Relaxed structures: Fd-3m C(111) on R-3m NaRhO2(10-14)

10 cells of C(111) on 3 of NaRhO2(10-14), with [2-31] along [3-2-1-1]; the film is strained by +4.7% and +0.7% in the plane and −0.3% along its normal. The learned potential PET-MAD placed the film on the substrate, for up to three pairs of terminations. DFT then relaxed up to 6 Å on each side of the interface, with the rest of the substrate held and the rest of the film rigid, and the same atoms of each slab alone.

The interface (C140H10Na27O54Rh27), relaxed in r2SCAN+rVV10:
258
Lattice="3.1108 6.1989 0 -6.2216 6.1989 0 0 0 48" pbc="T T F"
Na -3.113 6.116 7.126
Na -0.003 6.116 7.126
Na -3.113 12.315 7.126
O -1.561 1.681 7.162
O -4.672 7.88 7.162
O -1.561 7.879 7.162
Rh -0.007 2.977 7.29
Rh -3.118 9.176 7.29
Rh -0.007 9.176 7.29
O -1.562 4.363 7.378
O 1.549 4.363 7.378
O -1.562 10.562 7.378
O -3.113 3.203 9.276
O -0.002 3.203 9.276
O -3.113 9.402 9.276
Rh -1.559 4.56 9.436
Rh 1.552 4.56 9.436
Na -4.669 7.625 9.431
Na -1.558 7.625 9.431
Na 1.553 7.625 9.431
Rh -1.559 10.759 9.436
O -3.114 5.905 9.56
O -0.003 5.905 9.56
O -3.114 12.104 9.56
O -4.667 4.761 11.512
O -1.556 4.761 11.512
O 1.555 4.761 11.512
Na -0.001 3.026 11.632
Rh -3.112 6.125 11.622
Rh -0.001 6.125 11.622
Na -3.111 9.225 11.632
Na -0.001 9.225 11.632
Rh -3.112 12.323 11.622
O -4.666 7.489 11.747
O -1.555 7.489 11.747
O 1.555 7.489 11.747
O 0 0.134 13.671
O -3.111 6.333 13.671
O 0 6.333 13.671
Na -1.555 4.592 13.807
Na 1.555 4.592 13.807
Rh -4.666 7.692 13.807
Rh -1.555 7.692 13.807
Rh 1.555 7.692 13.807
Na -1.555 10.791 13.807
O 0 2.852 13.943
O -3.111 9.05 13.943
O 0 9.05 13.943
O -1.555 1.695 15.867
O -4.666 7.894 15.867
O -1.555 7.894 15.867
Rh 0 3.054 16.003
Na -3.111 6.153 16.003
Na 0 6.153 16.003
Rh -3.111 9.253 16.003
Rh 0 9.253 16.003
Na -3.111 12.352 16.003
O -1.555 4.413 16.138
O 1.555 4.413 16.138
O -1.555 10.611 16.138
O -3.111 3.256 18.062
O 0 3.256 18.062
O -3.111 9.455 18.062
Rh -1.555 4.615 18.198
Rh 1.555 4.615 18.198
Na -4.666 7.714 18.198
Na -1.555 7.714 18.198
Na 1.555 7.714 18.198
Rh -1.555 10.814 18.198
O -3.111 5.974 18.334
O 0 5.974 18.334
O -3.111 12.173 18.334
O -1.553 4.807 20.249
O 1.558 4.807 20.246
O -4.663 4.804 20.254
Na 0.004 3.049 20.4
Rh -3.109 6.159 20.406
Rh 0.001 6.16 20.39
Na -3.109 9.252 20.405
Na 0.003 9.253 20.379
Rh -3.106 12.357 20.397
O -1.556 7.507 20.538
O 1.564 7.513 20.506
O -4.663 7.508 20.561
O -0.007 0.119 22.459
Na 1.555 4.545 22.549
O -3.088 6.342 22.476
O -0.004 6.333 22.455
Na -1.55 4.556 22.556
Rh -4.661 7.703 22.636
Rh -1.551 7.738 22.596
Rh 1.552 7.696 22.569
Na -1.532 10.77 22.585
O 0.012 2.867 22.736
O -3.133 9.053 22.748
O 0.026 9.068 22.678
O 1.472 7.743 24.565
O -1.51 7.988 24.599
O -4.662 7.84 24.689
Na -3.047 12.263 24.73
Na -0.02 6.1 24.77
Na -3.077 6.203 24.805
Rh 0.05 9.174 24.937
Rh -0.137 2.725 25.021
Rh -2.985 9.326 25.013
O -1.388 10.571 24.95
O -1.448 4.465 25.538
O 1.339 4.096 25.602
C -0.578 2.215 26.978
C 1.239 4.059 27.026
C -1.33 4.606 26.97
C -0.048 8.978 26.971
C -2.585 9.55 27.021
C -3.815 5.244 27.14
C 0.591 6.507 27.147
C -3.151 12.096 27.13
C -1.921 7.109 27.151
C -4.404 7.745 27.213
C -0.873 6.102 27.414
C -3.362 6.702 27.428
C 1.014 7.954 27.442
C 0.402 1.126 27.456
C -0.234 3.629 27.52
C -2.769 4.223 27.512
C 1.64 5.504 27.518
C -1.509 8.547 27.482
C -2.134 11.043 27.489
C -3.99 9.175 27.557
C 0.397 1.137 29.092
C -0.232 3.627 29.071
C -2.732 4.222 29.079
C 1.633 5.479 29.102
C -0.856 6.093 29.082
C -3.352 6.706 29.109
C 1.023 7.964 29.052
C -1.48 8.571 29.07
C -3.978 9.197 29.105
C -2.108 11.033 29.086
C 0.803 2.586 29.593
C -1.682 3.201 29.577
C 0.182 5.063 29.583
C -2.314 5.674 29.575
C -4.801 6.29 29.583
C 2.049 6.923 29.578
C -0.437 7.54 29.564
C -2.933 8.159 29.587
C -1.066 10.011 29.586
C -3.554 10.637 29.596
C 0.806 2.576 31.127
C -1.682 3.196 31.127
C 0.184 5.056 31.127
C -2.305 5.676 31.127
C -4.793 6.296 31.127
C 2.051 6.916 31.127
C -0.438 7.536 31.127
C -2.927 8.155 31.127
C -1.06 10.015 31.127
C -3.549 10.635 31.127
C -0.647 2.164 31.64
C 1.22 4.023 31.64
C -1.269 4.643 31.64
C -3.758 5.263 31.64
C 0.597 6.503 31.64
C -1.891 7.123 31.64
C -4.38 7.743 31.64
C -0.025 8.982 31.64
C -2.514 9.602 31.64
C -3.136 12.082 31.64
C -0.645 2.163 33.176
C 1.221 4.023 33.176
C -1.268 4.643 33.176
C -3.756 5.263 33.176
C 0.599 6.502 33.176
C -1.89 7.122 33.176
C -4.378 7.742 33.176
C -0.023 8.982 33.176
C -2.512 9.602 33.176
C -3.134 12.081 33.176
C 0.39 1.131 33.689
C -0.232 3.61 33.689
C -2.721 4.23 33.689
C 1.634 5.47 33.689
C -0.854 6.09 33.689
C -3.343 6.71 33.689
C 1.012 7.949 33.689
C -1.477 8.569 33.689
C -3.965 9.189 33.689
C -2.099 11.049 33.689
C 0.392 1.13 35.225
C -0.231 3.61 35.225
C -2.719 4.229 35.225
C 1.636 5.469 35.225
C -0.853 6.089 35.225
C -3.341 6.709 35.225
C 1.014 7.949 35.225
C -1.475 8.569 35.225
C -3.964 9.189 35.225
C -2.097 11.048 35.225
C 0.805 2.577 35.738
C -1.684 3.197 35.738
C 0.183 5.056 35.738
C -2.306 5.676 35.738
C -4.795 6.296 35.738
C 2.049 6.916 35.738
C -0.44 7.536 35.738
C -2.928 8.156 35.738
C -1.062 10.016 35.738
C -3.55 10.636 35.738
C 0.81 2.573 37.27
C -1.679 3.193 37.27
C 0.188 5.053 37.27
C -2.301 5.673 37.27
C -4.79 6.293 37.27
C 2.054 6.912 37.27
C -0.434 7.532 37.27
C -2.923 8.152 37.27
C -1.057 10.012 37.27
C -3.545 10.632 37.27
C -0.643 2.159 37.781
C 1.224 4.018 37.781
C -1.265 4.638 37.781
C -3.754 5.258 37.781
C 0.601 6.498 37.781
C -1.887 7.118 37.781
C -4.376 7.738 37.781
C -0.021 8.977 37.781
C -2.51 9.597 37.781
C -3.132 12.077 37.781
C -0.637 2.155 39.319
C 1.229 4.015 39.319
C -1.26 4.635 39.319
C -3.748 5.255 39.319
C 0.607 6.494 39.319
C -1.882 7.114 39.319
C -4.37 7.734 39.319
C -0.015 8.974 39.319
C -2.504 9.594 39.319
C -3.126 12.073 39.319
C 0.4 1.121 39.801
C -0.222 3.6 39.801
C -2.711 4.22 39.801
C 1.645 5.46 39.801
C -0.844 6.08 39.801
C -3.333 6.699 39.801
C 1.022 7.939 39.801
C -1.466 8.559 39.801
C -3.955 9.179 39.801
C -2.088 11.039 39.801
H 0.402 1.117 40.9
H -0.221 3.597 40.9
H -2.709 4.217 40.9
H 1.646 5.457 40.9
H -0.843 6.077 40.9
H -3.331 6.696 40.9
H 1.024 7.936 40.9
H -1.465 8.556 40.9
H -3.954 9.176 40.9
H -2.087 11.036 40.9

The strained slab of Fd-3m C(111) alone (C140H10), relaxed in r2SCAN+rVV10:
150
Lattice="3.1108 6.1989 0 -6.2216 6.1989 0 0 0 26.88" pbc="T T F"
C -0.654 2.144 6.628
C 1.212 4.006 6.63
C -1.277 4.625 6.628
C -3.765 5.245 6.63
C 0.59 6.486 6.631
C -1.899 7.103 6.628
C -4.388 7.726 6.628
C -0.033 8.965 6.631
C -2.522 9.584 6.626
C -3.143 12.064 6.626
C 0.387 1.107 6.898
C -0.236 3.587 6.897
C -2.724 4.208 6.901
C 1.632 5.448 6.899
C -0.858 6.067 6.899
C -3.348 6.688 6.898
C 1.009 7.928 6.9
C -1.481 8.546 6.897
C -3.968 9.168 6.9
C -2.103 11.027 6.897
C 0.406 1.089 8.567
C -0.216 3.57 8.567
C -2.704 4.19 8.569
C 1.651 5.43 8.568
C -0.838 6.049 8.567
C -3.327 6.671 8.568
C 1.029 7.909 8.569
C -1.459 8.527 8.566
C -3.95 9.149 8.568
C -2.081 11.007 8.568
C 0.821 2.535 9.055
C -1.667 3.155 9.055
C 0.2 5.015 9.055
C -2.29 5.636 9.054
C -4.777 6.254 9.056
C 2.066 6.874 9.055
C -0.421 7.493 9.055
C -2.91 8.116 9.055
C -1.044 9.972 9.055
C -3.533 10.594 9.056
C 0.823 2.536 10.607
C -1.666 3.155 10.607
C 0.2 5.015 10.607
C -2.288 5.635 10.607
C -4.777 6.255 10.607
C 2.067 6.875 10.607
C -0.422 7.495 10.607
C -2.91 8.115 10.607
C -1.044 9.974 10.607
C -3.532 10.594 10.607
C -0.631 2.123 11.12
C 1.236 3.982 11.12
C -1.253 4.602 11.12
C -3.741 5.222 11.12
C 0.614 6.462 11.12
C -1.875 7.082 11.12
C -4.364 7.702 11.12
C -0.008 8.942 11.12
C -2.497 9.561 11.12
C -3.119 12.041 11.12
C -0.629 2.122 12.656
C 1.238 3.982 12.656
C -1.251 4.602 12.656
C -3.74 5.222 12.656
C 0.615 6.462 12.656
C -1.873 7.081 12.656
C -4.362 7.701 12.656
C -0.007 8.941 12.656
C -2.495 9.561 12.656
C -3.118 12.04 12.656
C 0.406 1.09 13.169
C -0.216 3.569 13.169
C -2.705 4.189 13.169
C 1.651 5.429 13.169
C -0.838 6.049 13.169
C -3.327 6.669 13.169
C 1.028 7.908 13.169
C -1.46 8.528 13.169
C -3.949 9.148 13.169
C -2.082 11.008 13.169
C 0.408 1.089 14.705
C -0.214 3.569 14.705
C -2.703 4.189 14.705
C 1.652 5.428 14.705
C -0.836 6.048 14.705
C -3.325 6.668 14.705
C 1.03 7.908 14.705
C -1.459 8.528 14.705
C -3.947 9.148 14.705
C -2.081 11.007 14.705
C 0.821 2.536 15.218
C -1.667 3.156 15.218
C 0.199 5.016 15.218
C -2.29 5.636 15.218
C -4.778 6.255 15.218
C 2.065 6.875 15.218
C -0.423 7.495 15.218
C -2.912 8.115 15.218
C -1.045 9.975 15.218
C -3.534 10.595 15.218
C 0.826 2.532 16.75
C -1.662 3.152 16.75
C 0.204 5.012 16.75
C -2.284 5.632 16.75
C -4.773 6.252 16.75
C 2.071 6.871 16.75
C -0.418 7.491 16.75
C -2.907 8.111 16.75
C -1.04 9.971 16.75
C -3.529 10.591 16.75
C -0.627 2.118 17.261
C 1.24 3.978 17.261
C -1.249 4.597 17.261
C -3.737 5.217 17.261
C 0.618 6.457 17.261
C -1.871 7.077 17.261
C -4.359 7.697 17.261
C -0.004 8.937 17.261
C -2.493 9.556 17.261
C -3.115 12.036 17.261
C -0.621 2.114 18.799
C 1.245 3.974 18.799
C -1.243 4.594 18.799
C -3.732 5.214 18.799
C 0.623 6.454 18.799
C -1.865 7.073 18.799
C -4.354 7.693 18.799
C 0.001 8.933 18.799
C -2.488 9.553 18.799
C -3.11 12.033 18.799
C 0.417 1.08 19.281
C -0.205 3.559 19.281
C -2.694 4.179 19.281
C 1.661 5.419 19.281
C -0.828 6.039 19.281
C -3.316 6.659 19.281
C 1.039 7.898 19.281
C -1.45 8.518 19.281
C -3.938 9.138 19.281
C -2.072 10.998 19.281
H 0.418 1.077 20.38
H -0.204 3.556 20.38
H -2.693 4.176 20.38
H 1.662 5.416 20.38
H -0.826 6.036 20.38
H -3.315 6.655 20.38
H 1.04 7.895 20.38
H -1.448 8.515 20.38
H -3.937 9.135 20.38
H -2.071 10.995 20.38
